Relaxed crystal structures

Li4Ag2PbSi (R-3m), relaxed in r2SCAN+rVV10:
{"group": "R-3m", "cell": {"a": 4.525, "c": 44.367}, "sites": [["Li", "6c", 0, 0, 0.0945], ["Li", "6c", 0, 0, 0.1635], ["Li", "6c", 0, 0, 0.3451], ["Li", "6c", 0, 0, 0.4016], ["Ag", "6c", 0, 0, 0.0349], ["Ag", "6c", 0, 0, 0.229], ["Pb", "6c", 0, 0, 0.466], ["Si", "6c", 0, 0, 0.2866]]}

Li2AgGe (R-3m), relaxed in r2SCAN+rVV10:
{"group": "R-3m", "cell": {"a": 4.422, "c": 42.51}, "sites": [["Li", "6c", 0, 0, 0.0967], ["Li", "6c", 0, 0, 0.1577], ["Li", "6c", 0, 0, 0.3458], ["Li", "6c", 0, 0, 0.4075], ["Ag", "6c", 0, 0, 0.0349], ["Ag", "6c", 0, 0, 0.2194], ["Ge", "6c", 0, 0, 0.4702], ["Ge", "6c", 0, 0, 0.2834]]}

LiHg3 (P63/mmc), relaxed in r2SCAN+rVV10:
{"group": "P6_3/mmc", "cell": {"a": 6.335, "c": 4.729}, "sites": [["Li", "2c", "1/3", "2/3", 0.25], ["Hg", "6h", 0.8285, 0.657, 0.25]]}

LiCu2Sn (P63/mmc), relaxed in r2SCAN+rVV10:
{"group": "P6_3/mmc", "cell": {"a": 4.253, "c": 7.547}, "sites": [["Li", "2a", 0, 0, 0], ["Sn", "2c", "1/3", "2/3", 0.25], ["Cu", "4f", "1/3", "2/3", 0.5896]]}

LiCu2Sn (P63/mmc), relaxed in PBE:
{"group": "P6_3/mmc", "cell": {"a": 4.323, "c": 7.664}, "sites": [["Li", "2a", 0, 0, 0], ["Sn", "2c", "1/3", "2/3", 0.25], ["Cu", "4f", "1/3", "2/3", 0.5896]]}

Li5Al6H5 (I4/mmm), relaxed in r2SCAN+rVV10:
{"group": "I4/mmm", "cell": {"a": 2.787, "c": 46.708}, "sites": [["H", "2a", 0, 0, 0], ["Li", "2b", 0, 0, 0.5], ["Li", "4e", 0, 0, 0.043], ["H", "4e", 0, 0, 0.4569], ["H", "4e", 0, 0, 0.0861], ["Li", "4e", 0, 0, 0.4132], ["Al", "4e", 0, 0, 0.1415], ["Al", "4e", 0, 0, 0.3146], ["Al", "4e", 0, 0, 0.2285]]}

Li5Al7H4 (R-3m), relaxed in r2SCAN+rVV10:
{"group": "R-3m", "cell": {"a": 2.823, "c": 83.63}, "sites": [["Li", "3a", 0, 0, 0], ["H", "6c", 0, 0, 0.3195], ["Li", "6c", 0, 0, 0.3609], ["H", "6c", 0, 0, 0.0415], ["Li", "6c", 0, 0, 0.2781], ["Al", "6c", 0, 0, 0.4171], ["Al", "6c", 0, 0, 0.1114], ["Al", "6c", 0, 0, 0.1942], ["Al", "3b", 0, 0, 0.5]]}

Li5Zn2Al5H4 (R-3m), relaxed in r2SCAN+rVV10:
{"group": "R-3m", "cell": {"a": 2.816, "c": 82.01}, "sites": [["Li", "3a", 0, 0, 0], ["H", "6c", 0, 0, 0.3193], ["Li", "6c", 0, 0, 0.3614], ["H", "6c", 0, 0, 0.0424], ["Li", "6c", 0, 0, 0.277], ["Zn", "6c", 0, 0, 0.4171], ["Al", "6c", 0, 0, 0.1107], ["Al", "6c", 0, 0, 0.1948], ["Al", "3b", 0, 0, 0.5]]}

Li4Mg2Al5H5 (R-3m), relaxed in r2SCAN+rVV10:
{"group": "R-3m", "cell": {"a": 2.889, "c": 78.81}, "sites": [["H", "3a", 0, 0, 0], ["Li", "6c", 0, 0, 0.3187], ["H", "6c", 0, 0, 0.3627], ["Li", "6c", 0, 0, 0.0439], ["H", "6c", 0, 0, 0.2744], ["Mg", "6c", 0, 0, 0.4122], ["Al", "6c", 0, 0, 0.1091], ["Al", "6c", 0, 0, 0.1953], ["Al", "3b", 0, 0, 0.5]]}

Li7F (R-3m), relaxed in r2SCAN+rVV10:
{"group": "R-3m", "cell": {"a": 2.964, "c": 107.145}, "sites": [["Li", "3a", 0, 0, 0], ["F", "6c", 0, 0, 0.3228], ["Li", "6c", 0, 0, 0.3545], ["Li", "6c", 0, 0, 0.0461], ["Li", "6c", 0, 0, 0.2629], ["Li", "6c", 0, 0, 0.4279], ["Li", "6c", 0, 0, 0.1186], ["Li", "6c", 0, 0, 0.1907], ["Li", "3b", 0, 0, 0.5]]}

Li7F (P4/nmm), relaxed in r2SCAN+rVV10:
{"group": "P4/nmm", "origin": 2, "cell": {"a": 2.97, "c": 31.125}, "sites": [["F", "2c", 0.25, 0.25, 0.0311], ["Li", "2c", 0.25, 0.25, 0.9694], ["Li", "2c", 0.25, 0.25, 0.0958], ["Li", "2c", 0.25, 0.25, 0.835], ["Li", "2c", 0.25, 0.25, 0.2407], ["Li", "2c", 0.25, 0.25, 0.6845], ["Li", "2c", 0.25, 0.25, 0.3893], ["Li", "2c", 0.25, 0.25, 0.537]]}

Li2Ag5F (R-3m), relaxed in r2SCAN+rVV10:
{"group": "R-3m", "cell": {"a": 2.862, "c": 97.89}, "sites": [["Li", "3a", 0, 0, 0], ["F", "6c", 0, 0, 0.3217], ["Li", "6c", 0, 0, 0.3567], ["Ag", "6c", 0, 0, 0.0465], ["Ag", "6c", 0, 0, 0.2622], ["Ag", "6c", 0, 0, 0.4286], ["Ag", "6c", 0, 0, 0.1194], ["Ag", "6c", 0, 0, 0.1894], ["Li", "3b", 0, 0, 0.5]]}

Li6MgO (R-3m), relaxed in r2SCAN+rVV10:
{"group": "R-3m", "cell": {"a": 3.176, "c": 88.823}, "sites": [["Li", "6c", 0, 0, 0.3258], ["O", "6c", 0, 0, 0.3483], ["Li", "6c", 0, 0, 0.0219], ["Li", "6c", 0, 0, 0.3752], ["Li", "6c", 0, 0, 0.2662], ["Mg", "6c", 0, 0, 0.0955], ["Li", "6c", 0, 0, 0.4573], ["Li", "6c", 0, 0, 0.181]]}

Li7F (P-3m1), relaxed in r2SCAN+rVV10:
{"group": "P-3m1", "cell": {"a": 2.967, "c": 35.626}, "sites": [["Li", "1a", 0, 0, 0], ["F", "2d", "1/3", "2/3", 0.0315], ["Li", "2d", "1/3", "2/3", 0.9365], ["Li", "2d", "1/3", "2/3", 0.1381], ["Li", "2d", "1/3", "2/3", 0.789], ["Li", "2d", "1/3", "2/3", 0.2835], ["Li", "2d", "1/3", "2/3", 0.6445], ["Li", "2d", "1/3", "2/3", 0.4279], ["Li", "1b", 0, 0, 0.5]]}
